Relaxed structures from a DFT study of the aqueous equilibrium [Ru(H2O)6]³⁺ + C2H4NO2⁻ ⇌ [Ru(C2H4NO2)(H2O)4]²⁺ + 2 H2O; ligand, in any protonation state: acetohydroxamate

They can include metastable forms and fragments. Learned potentials proposed many of the starting structures.

A dissolved species (2 C, 12 H, 1 N, 6 O and 1 Ru atoms, charge +2, doublet), relaxed in B3LYP-D4 in a continuum of water:
22
pbc="F F F"
Ru 0.779 -0.129 -0.352
C -3.146 0.424 1.117
C -1.69 0.292 0.835
O -1.263 -0.071 -0.315
N -0.794 0.551 1.772
O 0.539 0.425 1.48
H -3.574 1.164 0.423
H -3.633 -0.544 0.926
H -3.331 0.736 2.152
O 0.985 -0.703 -2.358
O 0.83 1.821 -1.01
O 0.733 -2.113 0.204
O 2.898 -0.201 -0.25
H 1.573 -2.598 0.111
H 1.479 2.401 -0.571
H 3.255 0.094 0.606
H 0.222 -1.147 -2.766
H -1.011 0.848 2.725
H 3.353 0.338 -0.921
H -0.023 2.291 -0.996
H 1.774 -1.221 -2.597
H 0.042 -2.657 -0.214

A dissolved species (2 C, 14 H, 1 N, 7 O and 1 Ru atoms, charge +2, doublet), relaxed in B3LYP-D4 in a continuum of water:
25
pbc="F F F"
Ru 0.359 -0.476 0.994
C -1.061 1.501 -3.276
C -0.24 0.727 -2.285
O 0.058 -0.474 -2.477
N 0.137 1.396 -1.185
O 0.982 0.868 -0.252
H -2.023 0.985 -3.412
H -1.24 2.537 -2.96
H -0.534 1.498 -4.243
O 0.627 -1.904 -0.442
O 0.033 0.955 2.45
O -1.677 -0.383 0.474
O 2.367 -0.67 1.585
O -0.162 -1.992 2.357
H 2.5 -0.662 2.549
H -1.101 -2.058 2.605
H -1.927 -0.977 -0.256
H 0.585 0.891 3.25
H 1.533 -2.257 -0.469
H -0.08 2.384 -1.055
H 2.947 0.028 1.233
H -0.887 1.072 2.747
H 0.354 -2.063 3.179
H 0.459 -1.423 -1.332
H -2.01 0.496 0.222

A dissolved species (2 C, 12 H, 1 N, 6 O and 1 Ru atoms, charge +2, doublet), relaxed in B3LYP-D4 in a continuum of water:
22
pbc="F F F"
Ru 0.146 -0.604 -0.6
C -0.279 2.19 2.543
C -0.137 1.41 1.283
O -0.032 0.135 1.295
N -0.119 2.019 0.11
O 0.004 1.272 -1.033
H -1.188 1.854 3.066
H -0.342 3.268 2.347
H 0.586 1.979 3.19
O 0.378 -1.239 -2.611
O -1.893 -0.864 -0.702
O 0.322 -2.626 -0.067
O 2.197 -0.446 -0.459
H -0.197 3.028 -0.03
H -0.174 -1.998 -2.867
H 0.188 -0.545 -3.266
H -2.323 -0.542 -1.515
H -2.398 -0.499 0.046
H -0.059 -2.884 0.789
H 0.028 -3.289 -0.716
H 2.586 -0.759 0.377
H 2.704 -0.861 -1.18

A dissolved species (2 C, 12 H, 1 N, 6 O and 1 Ru atoms, charge +2, doublet), relaxed in B3LYP-D4 in a continuum of water:
22
pbc="F F F"
Ru 0.253 0.231 -0.748
C -1.2 -0.681 3.116
C -0.897 -0.479 1.673
O 0.154 0.144 1.292
N -1.712 -0.942 0.741
O -1.409 -0.739 -0.58
H -2.131 -1.244 3.26
H -1.284 0.304 3.601
H -0.363 -1.221 3.582
O 2.043 1.31 -0.867
O 1.31 -1.534 -0.766
O -0.768 2.021 -0.716
O 0.201 0.29 -2.866
H -0.358 -0.401 -3.262
H 1.716 -1.784 -1.615
H -0.777 2.514 -1.556
H 2.566 1.236 -1.684
H -2.578 -1.454 0.921
H 1.07 0.2 -3.295
H 2.665 1.21 -0.125
H 1.998 -1.628 -0.082
H -0.499 2.648 -0.021

A dissolved species (2 C, 12 H, 1 N, 6 O and 1 Ru atoms, charge +2, doublet), relaxed in B3LYP-D4 in a continuum of water:
22
pbc="F F F"
Ru -0.667 -0.524 0.16
C 2.717 1.779 -0.892
C 1.394 1.184 -0.556
O 1.278 -0.051 -0.242
N 0.298 1.923 -0.572
O -0.903 1.348 -0.249
H 2.629 2.845 -1.141
H 3.146 1.232 -1.745
H 3.39 1.653 -0.031
O -0.363 -0.13 2.156
O -0.35 -2.556 0.575
O -2.727 -0.897 0.494
O -0.952 -1.028 -1.819
H 0.262 2.916 -0.805
H -1.035 0.426 2.591
H 0.505 0.25 2.381
H -0.957 -2.982 1.205
H 0.551 -2.801 0.849
H -2.918 -1.461 1.263
H -3.258 -0.091 0.623
H -1.794 -1.473 -2.021
H -0.245 -1.56 -2.224

A dissolved species (2 C, 14 H, 1 N, 7 O and 1 Ru atoms, charge +2, doublet), relaxed in B3LYP-D4 in a continuum of water:
25
pbc="F F F"
Ru -0.342 -0.89 0.748
C 1.063 2.779 -2.216
C 0.578 1.429 -1.772
O 1.153 0.376 -2.131
N -0.492 1.428 -0.963
O -1.129 0.285 -0.573
H 0.445 3.6 -1.828
H 1.058 2.805 -3.316
H 2.103 2.908 -1.879
O -1.935 -2.195 0.339
O 1.245 0.38 1.287
O 0.426 -2.293 2.117
O -1.483 -0.084 2.273
O 0.855 -1.71 -0.692
H 1.024 1.326 1.336
H -1.679 -3.132 0.276
H 1.077 -1.967 2.763
H 1.014 -0.957 -1.369
H -2.432 -0.3 2.249
H -0.972 2.291 -0.705
H -0.211 -2.837 2.61
H 2.019 0.321 0.7
H -1.416 0.878 2.41
H 0.436 -2.446 -1.172
H -2.406 -1.995 -0.49

A dissolved species (2 C, 12 H, 1 N, 6 O and 1 Ru atoms, charge +2, doublet), relaxed in B3LYP-D4 in a continuum of water:
22
pbc="F F F"
Ru -0.018 -0.329 -0.755
C 0.063 1.656 2.977
C -0.216 0.959 1.692
O 0.726 0.627 0.892
N -1.456 0.661 1.343
O -1.685 0.022 0.153
H 0.74 1.031 3.579
H 0.577 2.606 2.761
H -0.859 1.853 3.539
O 1.82 -0.651 -1.708
O 0.162 -2.13 0.227
O -0.934 -1.259 -2.425
O -0.155 1.475 -1.742
H -2.288 0.875 1.896
H 2.604 -0.736 -1.138
H 1.875 -1.361 -2.371
H 0.055 -2.931 -0.316
H 0.974 -2.248 0.753
H -1.824 -1.603 -2.236
H -0.437 -2.01 -2.795
H 0.605 2.073 -1.628
H -0.332 1.419 -2.698

A dissolved species (2 C, 12 H, 1 N, 6 O and 1 Ru atoms, charge +2, doublet), relaxed in B3LYP-D4 in a continuum of water:
22
pbc="F F F"
Ru -0.036 -0.033 -0.821
C 0.14 0.118 3.4
C 0.327 0.021 1.926
O -0.657 0.139 1.118
N 1.527 -0.191 1.412
O 1.668 -0.285 0.052
H -0.574 -0.657 3.718
H -0.296 1.101 3.638
H 1.088 -0.007 3.938
O -1.904 0.27 -1.719
O 0.727 -0.283 -2.784
O -0.397 -2.06 -0.757
O 0.275 2.002 -0.883
H 2.385 -0.307 1.953
H -2.687 0.105 -1.165
H -2.067 -0.166 -2.574
H 0.353 0.325 -3.445
H 1.692 -0.179 -2.847
H -0.384 -2.517 -1.617
H -1.218 -2.327 -0.306
H 0.463 2.383 -1.759
H -0.424 2.548 -0.48

A dissolved species (2 C, 12 H, 1 N, 6 O and 1 Ru atoms, charge +2, doublet), relaxed in B3LYP-D4 in a continuum of water:
22
pbc="F F F"
Ru 0.151 -0.596 -0.602
C -0.284 2.197 2.539
C -0.136 1.418 1.28
O -0.025 0.143 1.293
N -0.119 2.026 0.106
O 0.013 1.28 -1.035
H -1.189 1.855 3.063
H -0.354 3.275 2.343
H 0.583 1.993 3.186
O 0.383 -1.217 -2.618
O -1.888 -0.853 -0.7
O 0.321 -2.618 -0.067
O 2.203 -0.445 -0.469
H -0.2 3.035 -0.033
H 0.013 -2.093 -2.825
H -0.013 -0.607 -3.265
H -2.323 -0.531 -1.511
H -2.393 -0.491 0.051
H -0.054 -2.869 0.795
H 0.011 -3.281 -0.709
H 2.594 -0.756 0.367
H 2.705 -0.866 -1.191

A dissolved species with 12 outer waters (2 C, 36 H, 1 N, 18 O and 1 Ru atoms, charge +2, doublet), relaxed in B3LYP-D4 in a continuum of water:
58
pbc="F F F"
Ru 0.765 0.37 -0.185
C 0.391 3.507 2.637
C 0.632 2.593 1.487
O 0.615 1.317 1.636
N 0.872 3.072 0.284
O 1.099 2.203 -0.75
H -0.591 3.276 3.077
H 0.424 4.56 2.329
H 1.159 3.324 3.404
O 0.953 -0.416 -2.145
O -1.26 0.678 -0.497
O 0.342 -1.565 0.451
O 2.756 0.027 0.168
H 0.703 4.045 -0.021
H 0.434 -1.263 -2.234
H 0.614 0.223 -2.826
H -1.45 1.486 -1.059
H -1.781 0.761 0.364
H -0.267 -1.628 1.244
H 0.001 -2.147 -0.277
H 2.952 -0.455 1.029
H 3.226 -0.434 -0.58
O 3.23 -1.158 2.479
H 3.17 -2.123 2.405
H 2.47 -0.895 3.053
O -1.136 -1.495 2.639
H -0.442 -1.164 3.255
H -1.512 -2.318 3.036
O -2.177 -3.779 3.743
H -3.139 -3.738 3.867
H -2.036 -4.569 3.198
O -0.458 -2.64 -1.864
H -0.377 -3.531 -2.281
H -1.395 -2.34 -1.952
O 1.007 -0.244 3.808
H 1.054 0.179 4.679
H 0.854 0.479 3.155
O -0.348 5.123 -1.202
H -0.821 4.36 -1.608
H 0.097 5.564 -1.94
O -0.243 -5.122 -3.008
H 0.03 -5.804 -2.374
H 0.414 -5.176 -3.721
O -2.534 0.682 1.789
H -2.13 -0.138 2.172
H -3.479 0.488 1.699
O 3.656 -1.045 -2.106
H 3.807 -2.003 -2.107
H 2.719 -0.931 -2.379
O 0.077 1.468 -3.886
H 0.826 2.013 -4.179
H -0.32 1.127 -4.704
O -1.602 2.763 -2.122
H -1.057 2.384 -2.853
H -2.494 2.866 -2.489
O -2.827 -1.303 -1.772
H -3.153 -0.941 -2.61
H -2.319 -0.57 -1.359
